Tetragonal Zr2GeAs3 from first principles

Zr2GeAs3 was built from Hf2GeAs3 (P-4m2; itself a constructed crystal) by replacing Hf by Zr.

Method
Structure relaxed by r2SCAN in our DFT code. Relaxed separately: the hybrid HSE06 (our DFT code), PBEsol (our DFT code) and the machine-learned potential PET-MAD-S 1.6.

Computing times, on virtual CPUs of a shared AMD EPYC server
Method | k-points | One run
r2SCAN (our DFT code) | 10×10×5 | 53 s on 1 CPU
r2SCAN (GPAW) | 10×10×5 | not given
PBEsol (our DFT code) | 10×10×5 | 34 s on 1 CPU
r2SCAN+rVV10 (our DFT code) | 10×10×5 | 34 s on 1 CPU
HSE06 (our DFT code) | 8×8×4 | 61 s on 4 CPUs
PET-MAD-S 1.6 | n/a | under 1 s on 1 CPU
One run is the wall time to compute the 6-atom cell from scratch, at fixed geometry with those k-points, plus any analysis of its bands, orbitals and charges, which differs between methods.

HSE06 tends to make a metal's bands too wide and its moments too large, so a GGA is often nearer to measurement. The density of states is a broadened average over interpolated bands, and can be 20% or more from the value at the Fermi level itself.

Properties
Formation energy (eV/atom): r2SCAN gives −0.906, HSE06 gives −0.926, PBEsol gives −0.877, PET-MAD-S 1.6 gives −0.902
Volume per atom (Å³): r2SCAN gives 19.05, HSE06 gives 18.74, PBEsol gives 18.48, PET-MAD-S 1.6 gives 19.18
Bulk modulus (GPa): PBEsol gives 120, PET-MAD-S 1.6 gives 96
Density of states at E_F (states/eV per atom): r2SCAN gives 0.31, HSE06 gives 0.25, PBEsol gives 0.32
Shear modulus (GPa): PBEsol gives 54, PET-MAD-S 1.6 gives 52
Debye temperature from elasticity (K): PBEsol gives 345, PET-MAD-S 1.6 gives 340
Highest phonon at Γ (cm⁻¹): HSE06 gives 231, PBEsol gives 229, PET-MAD-S 1.6 gives 208

It has no band gap in r2SCAN, and the states at the Fermi level are mainly As p and Zr d. It has none in HSE06 either.

Stability
At 0 K, PBEsol finds no imaginary vibration at the zone centre, though HSE06 finds it unstable against strain.

Structure
data_Zr2GeAs3
_symmetry_space_group_name_H-M 'P-4m2'
_symmetry_Int_Tables_number 115
_cell_length_a 3.716
_cell_length_b 3.716
_cell_length_c 8.277
_cell_angle_alpha 90
_cell_angle_beta 90
_cell_angle_gamma 90
loop_
_atom_site_label
_atom_site_fract_x
_atom_site_fract_y
_atom_site_fract_z
Ge1 0 0 0
As1 0.5 0.5 0
As2 0.5 0 0.3826
Zr1 0 0.5 0.2683